Relaxed structures from a DFT study of interstitial C near the interface of SiO2 on the polar faces of 4H-SiC

They can include metastable forms and reference structures, such as a clean host or a free molecule. Learned potentials proposed many of the starting structures, and made any amorphous part.

A periodic cell (C92H8O63Si120, charge +1, net moment 1 μB), relaxed in r2SCAN:
283
Lattice="11.0972 0 0 -0.4268 11.089 0 -0.8096 0.6209 25.9901" pbc="T T T"
C 4.074 4.633 0.494
C 4.946 1.629 0.637
C 3.183 7.622 0.631
C 7.966 1.035 0.74
C 1.896 2.377 0.748
C 0.979 5.292 0.725
C 6.172 6.862 0.697
C 8.301 9.013 0.727
C 2.33 10.554 0.747
C 10.863 0.103 0.761
C 10.021 3.042 0.778
C 7.041 3.885 0.775
C 9.19 6.056 0.815
C 0.196 8.283 0.801
C 5.313 9.809 0.778
Si 3.636 2.895 1.222
Si 2.762 5.848 1.162
Si 6.604 2.172 1.349
Si 5.749 5.128 1.29
Si 4.888 8.081 1.333
Si 1.907 8.815 1.339
Si 7.044 10.314 1.264
Si 1.472 0.657 1.371
Si 0.613 3.57 1.377
Si 8.744 4.309 1.389
Si -0.216 6.579 1.429
Si 7.866 7.311 1.361
Si 10.001 9.492 1.387
Si 4.045 11.038 1.355
Si 9.642 1.357 1.492
C 2.756 5.842 3.117
C 6.598 2.152 3.233
C 3.626 2.899 3.151
C 5.734 5.112 3.189
C 7.881 7.316 3.238
C 4.885 8.072 3.214
C 1.912 8.806 3.227
C 7.039 10.31 3.186
C 4.041 11.036 3.233
C 1.476 0.668 3.252
C 9.607 1.386 3.325
C 0.623 3.607 3.255
C 8.741 4.354 3.26
C -0.217 6.571 3.282
C 10.01 9.521 3.262
Si 3.191 1.18 3.846
Si 5.314 3.389 3.834
Si 2.345 4.126 3.811
Si 4.453 6.342 3.816
Si 1.502 7.073 3.842
Si 6.597 8.571 3.833
Si 6.176 0.429 3.854
Si 0.216 1.895 3.912
Si 8.303 2.632 3.884
Si 10.45 4.843 3.884
Si 7.442 5.593 3.851
Si 9.587 7.804 3.886
Si 3.612 9.308 3.858
Si 0.627 10.028 3.876
Si 8.731 10.75 3.893
C 6.171 0.422 5.748
C 5.314 3.388 5.736
C 2.345 4.132 5.725
C 7.443 5.601 5.742
C 4.455 6.349 5.722
C 1.495 7.079 5.74
C 6.591 8.57 5.732
C 3.187 1.179 5.751
C 0.203 1.902 5.787
C 8.299 2.637 5.764
C 10.444 4.855 5.763
C 9.586 7.812 5.767
C 3.609 9.309 5.754
C 0.624 10.035 5.771
C 8.725 10.76 5.774
Si 1.484 0.675 6.393
Si 9.58 1.401 6.377
Si 6.586 2.145 6.367
Si 3.614 2.9 6.375
Si 0.641 3.636 6.37
Si 8.728 4.368 6.365
Si 5.73 5.118 6.353
Si 2.764 5.852 6.372
Si -0.215 6.585 6.364
Si 7.865 7.334 6.358
Si 4.885 8.073 6.365
Si 1.909 8.804 6.382
Si 10.012 9.538 6.392
Si 7.015 10.283 6.388
Si 4.038 11.033 6.381
C 8.727 4.372 8.244
C 5.725 5.126 8.24
C -0.215 6.596 8.242
C 7.859 7.346 8.237
C 1.478 0.682 8.285
C 9.573 1.404 8.251
C 6.578 2.141 8.252
C 3.612 2.9 8.277
C 0.642 3.643 8.25
C 2.759 5.857 8.273
C 4.884 8.076 8.264
C 1.905 8.809 8.276
C 10.008 9.547 8.279
C 7.011 10.291 8.282
C 4.033 11.033 8.282
Si 10.034 3.123 8.837
Si 6.988 3.872 8.831
Si 9.16 6.13 8.822
Si 7.867 0.93 8.902
Si 4.88 1.666 8.927
Si 1.907 2.416 8.908
Si 4.032 4.625 8.907
Si 1.052 5.365 8.897
Si 6.161 6.845 8.887
Si 3.187 7.581 8.912
Si 0.196 8.316 8.895
Si 8.293 9.06 8.899
Si 5.306 9.796 8.917
Si 2.329 10.536 8.906
Si -0.667 11.28 8.896
C 10.04 3.117 10.7
C 6.976 3.866 10.686
C 9.156 6.141 10.674
C 7.863 0.937 10.813
C 1.899 2.43 10.817
C 4.033 4.633 10.818
C 1.049 5.371 10.807
C 6.16 6.848 10.791
C 3.188 7.59 10.827
C 0.188 8.317 10.792
C 8.288 9.064 10.8
C 5.303 9.8 10.83
C 2.321 10.542 10.801
C -0.676 11.293 10.791
C 4.871 1.669 10.86
Si 8.723 4.376 11.096
Si 1.465 0.695 11.387
Si 9.566 1.444 11.421
Si 6.596 2.181 11.441
Si 0.597 3.655 11.423
Si 5.765 5.111 11.391
Si -0.263 6.583 11.391
Si 7.876 7.319 11.392
Si 1.89 8.82 11.419
Si 10.005 9.563 11.39
Si 7.012 10.298 11.441
Si 3.594 2.926 11.476
Si 2.76 5.866 11.45
Si 4.896 8.078 11.471
Si 4.016 11.017 11.469
C 8.724 4.366 12.822
C 1.462 0.707 13.26
C 5.807 5.1 13.28
C -0.292 6.559 13.299
C 7.894 7.293 13.296
C 1.868 8.823 13.309
C 10.004 9.583 13.268
C 7.009 10.301 13.342
C 9.551 1.473 13.387
C 6.606 2.195 13.382
C 3.572 2.953 13.437
C 0.555 3.672 13.367
C 2.778 5.886 13.366
C 4.912 8.076 13.432
C 4.008 11.004 13.402
Si 10.182 4.821 13.842
Si 7.627 5.46 13.806
Si 3.167 1.192 13.914
Si 0.175 1.936 13.878
Si 8.339 2.904 13.87
Si 4.551 6.315 13.944
Si 1.411 7.092 13.901
Si 9.59 7.836 13.852
Si 0.599 10.066 13.87
Si 8.717 10.801 13.931
Si 6.157 0.452 13.969
Si 5.334 3.43 13.954
Si 2.235 4.223 14.026
Si 6.661 8.548 13.983
Si 3.549 9.241 14.04
C 8.715 4.419 15.149
H 1.252 7.167 15.35
O 0.319 1.776 15.546
O 9.556 7.979 15.486
O 6.01 0.463 15.591
O 2.933 1.132 15.573
O 5.46 3.603 15.596
O 4.794 6.161 15.583
O 7.004 8.585 15.62
O 0.641 10.293 15.552
O 8.74 10.548 15.574
O 1.985 4.502 15.654
O 3.308 8.988 15.676
Si 1.446 0.705 15.992
Si 8.505 9.032 16.15
H 8.703 4.454 16.236
Si 5.17 4.888 16.535
H 10.218 1.688 17.012
Si 2.386 5.157 17.09
O 2.422 6.783 17.118
Si 3.098 8.259 17.114
Si 6.197 0.711 17.158
O 7.357 1.812 17.366
O 3.856 4.582 17.429
O 1.41 1.007 17.668
O 6.271 5.16 17.683
O 8.808 8.949 17.721
O 4.54 8.181 17.809
O 6.147 10.36 17.814
O 4.84 1.304 17.853
O 9.917 1.433 17.896
O 2.153 9.178 18.111
O 1.488 4.603 18.319
Si 8.556 2.126 18.402
O 8.772 3.732 18.525
Si 5.648 9.033 18.602
O 8.989 6.437 18.694
C 1.663 0.614 18.789
Si 8.414 7.935 18.92
O 6.802 7.966 18.944
Si 4.531 2.106 19.234
O 2.985 2.609 19.265
Si 5.895 4.909 19.279
Si 1.631 9.958 19.41
O 5.518 3.337 19.483
Si 8.729 5.038 19.488
Si 1.892 3.75 19.647
O 8.143 1.435 19.807
H 4.832 5.785 19.76
O 0.102 9.697 19.788
O 5.043 9.549 19.992
O 7.248 5.15 20.133
O 0.553 3.01 20.176
O 8.961 8.521 20.318
O 4.691 1.02 20.413
O 9.822 4.856 20.656
O 2.618 10.065 20.669
O 2.457 4.692 20.856
Si 10.014 9.573 20.92
Si 4.176 10.563 20.865
Si 8.707 1.157 21.294
Si -0.479 3.601 21.3
O 9.275 10.958 21.269
O 9.593 2.443 21.717
O 1.054 6.715 21.768
Si 1.682 5.266 22.176
O -0.337 8.981 22.211
O 7.424 0.951 22.268
O 4.772 10.513 22.344
O 0.46 4.211 22.488
Si 0.181 7.588 22.823
O 9.961 6.718 23.202
Si 5.736 11.531 23.168
O 2.572 5.522 23.494
O 5.217 1.56 23.795
O 8.819 4.428 24.091
O 1.143 7.876 24.09
O 4.131 3.699 24.213
O 9.736 2.001 24.311
O 5.111 5.994 24.307
O 3.938 8.169 24.269
O 6.67 8.288 24.268
O 2.378 10.096 24.312
O 8.766 10.324 24.34
O 0.018 11.26 24.317
O 2.647 1.572 24.353
Si 9.571 5.837 24.489
O 6.265 10.744 24.45
Si 3.711 5.178 24.606
Si 4.093 2.203 24.744
Si 5.334 7.52 24.822
Si 2.448 8.549 24.779
Si 7.368 9.657 24.879
Si 1.516 11.314 24.896
Si 9.651 11.609 24.891
Si 8.788 3.102 25.049
O 7.418 2.157 25.331
O -0.104 5.646 25.289
O 8.527 6.742 25.349
H 1.001 3.009 25.643
H 6.266 4.493 25.671
H -0.64 8.865 25.696
H 4.463 10.436 25.676

A periodic cell (C92H8O63Si120, charge -2), relaxed in r2SCAN:
283
Lattice="11.0972 0 0 -0.4268 11.089 0 -0.8096 0.6209 25.9901" pbc="T T T"
C 4.048 4.626 0.47
C 4.925 1.623 0.638
C 3.164 7.616 0.616
C 7.955 1.029 0.728
C 1.878 2.372 0.746
C 0.963 5.289 0.721
C 6.153 6.852 0.683
C 8.276 9.009 0.704
C 2.313 10.551 0.748
C 10.846 0.096 0.761
C 10.005 3.038 0.781
C 7.026 3.878 0.762
C 9.178 6.053 0.806
C 0.179 8.278 0.793
C 5.296 9.805 0.775
Si 3.62 2.893 1.211
Si 2.749 5.842 1.15
Si 6.588 2.164 1.334
Si 5.724 5.118 1.265
Si 7.847 7.306 1.342
Si 4.871 8.073 1.317
Si 1.893 8.808 1.328
Si 7.029 10.308 1.255
Si 1.454 0.652 1.367
Si 0.598 3.567 1.373
Si 8.731 4.305 1.376
Si -0.231 6.574 1.423
Si 9.98 9.486 1.371
Si 4.028 11.034 1.35
Si 9.63 1.351 1.486
C 3.616 2.893 3.146
C 2.748 5.835 3.111
C 1.467 0.661 3.248
C 6.591 2.144 3.222
C 8.731 4.348 3.25
C 5.723 5.104 3.174
C 7.872 7.309 3.224
C 4.876 8.064 3.203
C 1.903 8.798 3.219
C 7.032 10.303 3.179
C 4.032 11.029 3.23
C 9.598 1.379 3.321
C 0.615 3.601 3.252
C -0.224 6.565 3.277
C 9.998 9.512 3.252
Si 6.17 0.422 3.847
Si 3.183 1.173 3.843
Si 5.306 3.381 3.825
Si 2.338 4.119 3.807
Si 7.433 5.585 3.841
Si 4.446 6.333 3.806
Si 1.496 7.064 3.837
Si 6.589 8.564 3.823
Si 0.208 1.888 3.907
Si 8.295 2.625 3.878
Si 10.443 4.837 3.878
Si 9.579 7.795 3.877
Si 3.606 9.3 3.852
Si 0.619 10.019 3.869
Si 8.723 10.743 3.887
C 6.172 0.413 5.74
C 3.186 1.169 5.745
C 5.314 3.377 5.728
C 2.344 4.121 5.719
C 7.441 5.592 5.732
C 4.455 6.338 5.713
C 1.494 7.069 5.733
C 6.591 8.561 5.724
C 3.609 9.299 5.746
C 0.201 1.893 5.781
C 8.297 2.628 5.757
C 10.442 4.846 5.756
C 9.585 7.802 5.758
C 0.623 10.025 5.762
C 8.725 10.75 5.767
Si 1.484 0.665 6.392
Si 9.579 1.393 6.377
Si 6.587 2.136 6.368
Si 3.615 2.89 6.375
Si 0.641 3.626 6.37
Si 8.728 4.359 6.364
Si 5.731 5.108 6.351
Si 2.764 5.841 6.371
Si -0.215 6.575 6.362
Si 7.865 7.324 6.355
Si 4.886 8.063 6.362
Si 1.909 8.794 6.379
Si 10.012 9.528 6.39
Si 7.017 10.275 6.387
Si 4.04 11.023 6.38
C 9.58 1.395 8.245
C 6.585 2.131 8.249
C 0.648 3.633 8.243
C 8.734 4.362 8.238
C 5.732 5.115 8.232
C -0.209 6.586 8.235
C 7.866 7.336 8.229
C 1.484 0.673 8.276
C 3.62 2.89 8.27
C 2.764 5.846 8.265
C 4.892 8.066 8.254
C 1.912 8.798 8.265
C 10.016 9.538 8.27
C 7.02 10.282 8.275
C 4.042 11.024 8.272
Si 10.043 3.111 8.845
Si 6.997 3.862 8.835
Si 9.167 6.119 8.824
Si 7.878 0.922 8.912
Si 4.888 1.656 8.935
Si 1.915 2.408 8.913
Si 4.039 4.615 8.911
Si 1.058 5.353 8.903
Si 6.169 6.835 8.888
Si 3.195 7.57 8.913
Si 0.203 8.306 8.898
Si 8.303 9.05 8.902
Si 5.316 9.786 8.917
Si 2.339 10.525 8.905
Si -0.661 11.27 8.899
C 10.057 3.105 10.7
C 6.99 3.857 10.683
C 9.17 6.128 10.67
C 7.884 0.931 10.817
C 1.915 2.423 10.805
C 4.046 4.623 10.81
C 1.06 5.357 10.804
C 6.175 6.838 10.782
C 3.202 7.578 10.814
C 0.202 8.306 10.784
C 8.306 9.054 10.793
C 5.321 9.789 10.815
C 2.34 10.53 10.782
C -0.663 11.283 10.78
C 4.887 1.659 10.857
Si 8.739 4.363 11.106
Si 1.483 0.684 11.387
Si 0.614 3.638 11.449
Si 5.778 5.102 11.397
Si -0.248 6.572 11.401
Si 7.891 7.309 11.396
Si 1.906 8.812 11.423
Si 10.026 9.556 11.403
Si 7.029 10.288 11.446
Si 9.594 1.434 11.453
Si 6.611 2.171 11.457
Si 3.605 2.916 11.494
Si 2.773 5.855 11.457
Si 4.91 8.069 11.473
Si 4.034 11.002 11.477
C 8.744 4.35 12.827
C 1.492 0.691 13.214
C 5.823 5.092 13.273
C -0.275 6.548 13.297
C 7.913 7.282 13.287
C 1.887 8.813 13.289
C 10.035 9.576 13.267
C 7.034 10.291 13.329
C 9.597 1.465 13.412
C 6.627 2.187 13.387
C 3.588 2.943 13.431
C 0.576 3.651 13.376
C 2.792 5.875 13.353
C 4.93 8.066 13.413
C 4.037 10.985 13.382
Si 7.646 5.446 13.81
Si 3.173 1.162 13.925
Si 8.372 2.886 13.89
Si 10.208 4.8 13.851
Si 4.559 6.309 13.939
Si 1.434 7.091 13.901
Si 9.611 7.834 13.854
Si 0.642 10.085 13.903
Si 8.748 10.793 13.938
Si 6.176 0.435 13.98
Si 0.255 1.893 13.968
Si 5.345 3.422 13.966
Si 6.676 8.539 13.976
Si 2.247 4.214 14.058
Si 3.558 9.227 14.054
C 8.734 4.413 15.151
H 1.275 7.162 15.347
O 3.011 1.052 15.524
O 9.553 7.959 15.482
O 0.719 10.28 15.523
O 6.081 0.43 15.591
O 0.502 1.738 15.563
O 5.481 3.628 15.594
O 4.786 6.162 15.562
O 7.009 8.57 15.603
O 8.743 10.526 15.561
O 1.992 4.538 15.657
O 3.321 8.922 15.656
Si 8.508 9.025 16.149
H 8.724 4.44 16.238
Si 1.57 0.644 16.261
Si 5.142 4.905 16.544
O 2.389 6.774 17.14
Si 6.23 0.734 17.171
Si 2.341 5.138 17.16
Si 3.016 8.287 17.156
O 7.467 1.751 17.341
O 3.839 4.572 17.425
O 6.25 5.251 17.66
O 8.783 8.963 17.711
O 4.91 1.446 17.772
O 4.49 8.179 17.81
O 9.961 1.506 17.911
O 6.065 10.373 17.87
C 1.724 0.777 18.016
O 2.066 9.235 18.048
H -0.203 1.852 18.126
O 1.234 2.088 18.318
Si 8.619 2.149 18.415
O 1.446 4.563 18.352
O 8.728 3.785 18.55
Si 5.573 9.028 18.64
O 8.993 6.499 18.735
O 6.785 8.014 18.973
Si 8.401 7.996 18.95
Si 1.503 10.438 19.056
Si 4.644 2.138 19.227
Si 5.892 4.95 19.261
O 5.682 3.36 19.404
Si 1.712 3.329 19.475
Si 8.703 5.091 19.51
O 3.2 2.652 19.602
O 8.113 1.49 19.826
H 4.776 5.754 19.75
O 0.112 9.941 19.784
O 4.929 9.453 20.045
O 7.218 5.279 20.131
O 5.077 1.012 20.305
O 8.978 8.647 20.302
O 0.358 2.897 20.35
O 2.538 10.489 20.377
O 9.748 4.896 20.715
Si 4.101 10.649 20.732
O 2.202 4.514 20.792
Si 10.069 9.708 20.869
Si 8.639 1.194 21.31
Si -0.608 3.619 21.398
O 9.26 11.037 21.352
O 1.028 6.694 21.75
O 9.372 2.539 21.85
Si 1.59 5.184 22.085
O -0.33 9.017 22.171
O 7.344 0.89 22.262
O 4.564 10.565 22.292
O 0.301 4.266 22.601
Si 0.175 7.615 22.753
Si 5.625 11.481 23.097
O 9.943 6.778 23.21
O 2.528 5.46 23.427
O 5.199 1.527 23.842
O 8.792 4.454 24.116
O 1.131 7.888 24.057
O 4.144 3.69 24.23
O 9.775 2.028 24.346
O 5.067 5.987 24.286
O 3.928 8.18 24.266
O 6.673 8.24 24.269
O 2.377 10.106 24.328
O 8.71 10.36 24.34
O -0.006 11.226 24.333
O 2.605 1.587 24.37
O 6.164 10.658 24.378
Si 3.654 5.167 24.538
Si 9.586 5.856 24.464
Si 4.067 2.194 24.741
Si 2.426 8.547 24.75
Si 5.312 7.505 24.801
Si 7.32 9.653 24.843
Si 1.494 11.313 24.893
Si 9.629 11.613 24.885
Si 8.787 3.112 25.043
O 7.434 2.135 25.322
O -0.103 5.633 25.289
O 8.555 6.762 25.353
H 0.982 3.007 25.641
H 6.247 4.483 25.657
H -0.651 8.853 25.688
H 4.451 10.439 25.674

A periodic cell (C92H8O63Si120, charge -2), relaxed in r2SCAN:
283
Lattice="11.0972 0 0 -0.4268 11.089 0 -0.8096 0.6209 25.9901" pbc="T T T"
C 4.077 4.644 0.492
C 4.95 1.645 0.631
C 3.188 7.638 0.62
C 7.98 1.057 0.722
C 1.904 2.392 0.744
C 0.988 5.313 0.715
C 6.177 6.873 0.686
C 8.303 9.028 0.705
C 2.335 10.573 0.749
C 10.869 0.117 0.754
C 10.031 3.064 0.773
C 7.048 3.901 0.766
C 9.198 6.075 0.809
C 0.202 8.298 0.795
C 5.32 9.824 0.774
Si 3.645 2.907 1.217
Si 2.773 5.864 1.157
Si 6.609 2.184 1.335
Si 5.751 5.14 1.281
Si 7.87 7.328 1.347
Si 4.895 8.093 1.323
Si 1.914 8.829 1.331
Si 7.054 10.329 1.252
Si 4.051 11.054 1.348
Si 1.474 0.672 1.367
Si 0.623 3.587 1.369
Si 8.754 4.324 1.376
Si -0.209 6.595 1.425
Si 10.002 9.508 1.371
Si 9.655 1.373 1.48
C 3.634 2.903 3.15
C 2.767 5.847 3.114
C 1.485 0.672 3.249
C 6.608 2.156 3.221
C 0.634 3.614 3.248
C 8.751 4.359 3.25
C 5.743 5.117 3.182
C 7.89 7.321 3.228
C 4.894 8.077 3.206
C 1.921 8.81 3.22
C 7.05 10.315 3.177
C 4.051 11.042 3.228
C 9.617 1.393 3.316
C -0.207 6.578 3.277
C 10.018 9.526 3.252
Si 6.188 0.431 3.845
Si 3.2 1.181 3.844
Si 5.325 3.389 3.826
Si 2.354 4.129 3.808
Si 7.452 5.595 3.843
Si 4.463 6.345 3.808
Si 1.513 7.074 3.838
Si 6.606 8.576 3.823
Si 0.225 1.899 3.901
Si 8.312 2.633 3.876
Si 10.461 4.847 3.877
Si 9.597 7.807 3.877
Si 3.623 9.311 3.852
Si 0.637 10.03 3.869
Si 8.739 10.756 3.882
C 6.183 0.413 5.74
C 3.198 1.168 5.748
C 5.325 3.376 5.729
C 2.358 4.121 5.721
C 7.455 5.591 5.734
C 4.467 6.338 5.715
C 1.508 7.07 5.735
C 6.604 8.56 5.724
C 3.621 9.299 5.747
C 0.215 1.893 5.779
C 8.31 2.628 5.756
C 10.456 4.846 5.756
C 9.598 7.803 5.759
C 0.636 10.025 5.763
C 8.738 10.75 5.765
Si 5.743 5.106 6.35
Si 1.497 0.665 6.393
Si 9.592 1.392 6.373
Si 6.598 2.134 6.366
Si 3.627 2.888 6.375
Si 0.654 3.625 6.369
Si 8.741 4.357 6.361
Si 2.776 5.84 6.371
Si -0.202 6.575 6.362
Si 7.878 7.323 6.352
Si 4.898 8.063 6.36
Si 1.922 8.795 6.38
Si 10.025 9.528 6.387
Si 7.028 10.274 6.383
Si 4.05 11.022 6.38
C 9.59 1.391 8.244
C 6.593 2.126 8.248
C 0.658 3.628 8.246
C 8.745 4.356 8.237
C 5.739 5.111 8.233
C -0.198 6.581 8.237
C 7.875 7.33 8.227
C 1.493 0.669 8.281
C 3.627 2.886 8.275
C 2.773 5.841 8.269
C 4.899 8.063 8.255
C 1.922 8.796 8.271
C 10.026 9.534 8.27
C 7.027 10.277 8.274
C 4.048 11.02 8.277
Si 10.053 3.106 8.842
Si 7.006 3.857 8.828
Si 9.177 6.112 8.819
Si 7.886 0.916 8.904
Si 4.895 1.65 8.934
Si 1.923 2.401 8.916
Si 4.047 4.609 8.913
Si 1.067 5.346 8.904
Si 6.176 6.831 8.882
Si 3.202 7.565 8.913
Si 0.213 8.301 8.896
Si 8.31 9.044 8.893
Si 5.321 9.783 8.916
Si 2.346 10.522 8.911
Si -0.652 11.266 8.898
C 10.062 3.095 10.7
C 6.997 3.849 10.677
C 9.177 6.118 10.666
C 7.888 0.921 10.808
C 1.919 2.411 10.817
C 4.05 4.61 10.817
C 1.066 5.343 10.812
C 6.178 6.829 10.777
C 3.205 7.567 10.818
C 0.21 8.295 10.786
C 8.31 9.042 10.782
C 5.319 9.782 10.819
C 2.34 10.523 10.797
C -0.658 11.274 10.784
C 4.89 1.649 10.86
Si 8.744 4.354 11.099
Si 1.482 0.676 11.402
Si 9.595 1.423 11.444
Si 6.617 2.162 11.443
Si 5.783 5.091 11.388
Si -0.242 6.561 11.398
Si 7.895 7.296 11.382
Si 1.913 8.799 11.429
Si 10.026 9.542 11.391
Si 7.034 10.275 11.43
Si 3.61 2.901 11.499
Si 0.615 3.621 11.452
Si 2.777 5.844 11.46
Si 4.913 8.058 11.469
Si 4.033 10.996 11.489
C 8.749 4.335 12.822
C 1.482 0.678 13.246
C 5.826 5.072 13.264
C -0.271 6.531 13.297
C 7.914 7.263 13.269
C 1.895 8.796 13.303
C 10.029 9.556 13.252
C 7.035 10.268 13.305
C 9.587 1.446 13.41
C 6.63 2.171 13.363
C 0.572 3.624 13.396
C 2.794 5.857 13.364
C 4.93 8.046 13.406
C 4.029 10.978 13.41
C 3.588 2.92 13.453
Si 7.645 5.433 13.797
Si 9.607 7.815 13.842
Si 8.361 2.871 13.876
Si 10.206 4.789 13.851
Si 4.569 6.289 13.937
Si 1.433 7.074 13.912
Si 0.63 10.05 13.886
Si 8.737 10.768 13.923
Si 6.191 0.419 13.965
Si 3.161 1.147 13.968
Si 0.225 1.87 13.979
Si 5.357 3.399 13.954
Si 6.676 8.518 13.953
Si 2.249 4.194 14.051
Si 3.573 9.21 14.072
C 8.728 4.398 15.147
H 1.27 7.146 15.359
O 9.543 7.945 15.465
O 0.673 10.229 15.515
O 8.739 10.508 15.548
O 6.171 0.415 15.56
O 2.911 1.065 15.579
O 0.386 1.667 15.625
O 5.525 3.592 15.58
O 4.826 6.127 15.556
O 7.004 8.533 15.573
O 1.968 4.493 15.657
O 3.38 8.913 15.678
Si 8.485 9.003 16.135
Si 1.493 0.567 16.241
H 8.707 4.435 16.234
Si 5.179 4.86 16.527
H 10.286 1.733 17.097
Si 2.407 5.14 17.101
O 2.536 6.74 17.071
Si 6.179 0.645 17.179
Si 3.09 8.286 17.189
O 7.268 1.852 17.395
O 3.86 4.497 17.379
O 6.248 5.225 17.671
O 8.8 8.921 17.681
O 6.306 10.268 17.709
O 1.467 0.469 17.817
O 9.856 1.509 17.93
O 4.526 8.22 17.938
C 4.618 0.984 17.979
O 1.939 8.995 18.062
O 3.393 10.918 18.061
O 1.494 4.621 18.332
Si 8.482 2.172 18.409
O 8.681 3.79 18.572
Si 5.659 9.127 18.661
O 8.924 6.48 18.757
Si 1.796 10.441 18.87
Si 8.441 8.02 18.967
O 6.833 8.085 19.109
Si 4.431 2.138 19.332
Si 5.802 4.967 19.256
O 5.422 3.414 19.411
O 2.874 2.617 19.467
Si 8.616 5.093 19.535
Si 1.804 3.764 19.691
H 4.736 5.865 19.689
O 0.282 10.172 19.672
O 8.098 1.481 19.824
O 5.138 9.803 20.017
O 0.405 3.125 20.196
O 7.127 5.217 20.156
O 9.215 8.664 20.212
O 2.585 10.45 20.383
O 4.76 1.293 20.702
Si -0.834 9.803 20.73
O 9.662 4.925 20.753
Si 4.114 10.772 20.799
O 2.364 4.728 20.902
Si 8.689 1.167 21.285
Si -0.601 3.67 21.342
O 9.328 11.043 21.259
O 9.484 2.504 21.776
O 1.031 6.758 21.783
O -0.196 9.119 22.082
Si 1.602 5.303 22.204
O 7.41 0.893 22.268
O 4.631 10.535 22.339
O 0.353 4.284 22.535
Si 0.184 7.73 22.755
Si 5.67 11.505 23.107
O 9.956 6.88 23.218
O 2.514 5.532 23.531
O 5.238 1.567 23.831
O 8.852 4.491 24.093
O 1.132 7.964 24.066
O 4.13 3.718 24.209
O 9.787 2.049 24.328
O 5.091 6.007 24.297
O 3.939 8.187 24.267
O 6.681 8.28 24.263
O 2.421 10.142 24.338
O 8.748 10.369 24.335
O 0.022 11.258 24.328
O 2.632 1.611 24.362
O 6.215 10.718 24.409
Si 9.602 5.917 24.456
Si 3.688 5.192 24.594
Si 4.096 2.218 24.731
Si 5.332 7.531 24.806
Si 2.449 8.584 24.76
Si 7.35 9.68 24.847
Si 1.521 11.341 24.894
Si 9.654 11.635 24.879
Si 8.815 3.147 25.034
O 7.454 2.181 25.315
O -0.086 5.688 25.275
O 8.55 6.785 25.351
H 1.012 3.023 25.639
H 6.269 4.508 25.662
H -0.629 8.873 25.69
H 4.473 10.455 25.673
